Relaxed structures from a DFT study of gaseous BeI2; name: beryllium diiodide

They can include metastable forms and fragments. An ion may have rearranged or come apart. Learned potentials proposed many of the starting structures.

The neutral form of BeI2 (1 Be and 2 I atoms, singlet), relaxed in ωB97X-D3(BJ):
3
pbc="F F F"
Be 0 0 0
I 2.018 -0.18 0.739
I -2.018 0.18 -0.739

The cation of BeI2 (1 Be and 2 I atoms, charge +1, doublet), relaxed in ωB97X-D3(BJ):
3
pbc="F F F"
Be -0.059 0.006 -0.022
I 2.066 -0.212 0.787
I -2.007 0.207 -0.765

The anion of BeI2 (1 Be and 2 I atoms, charge -1, doublet), relaxed in ωB97X-D3(BJ):
3
pbc="F F F"
Be 0.181 0.129 0.77
I 1.688 -0.927 -0.658
I -1.869 0.798 -0.112
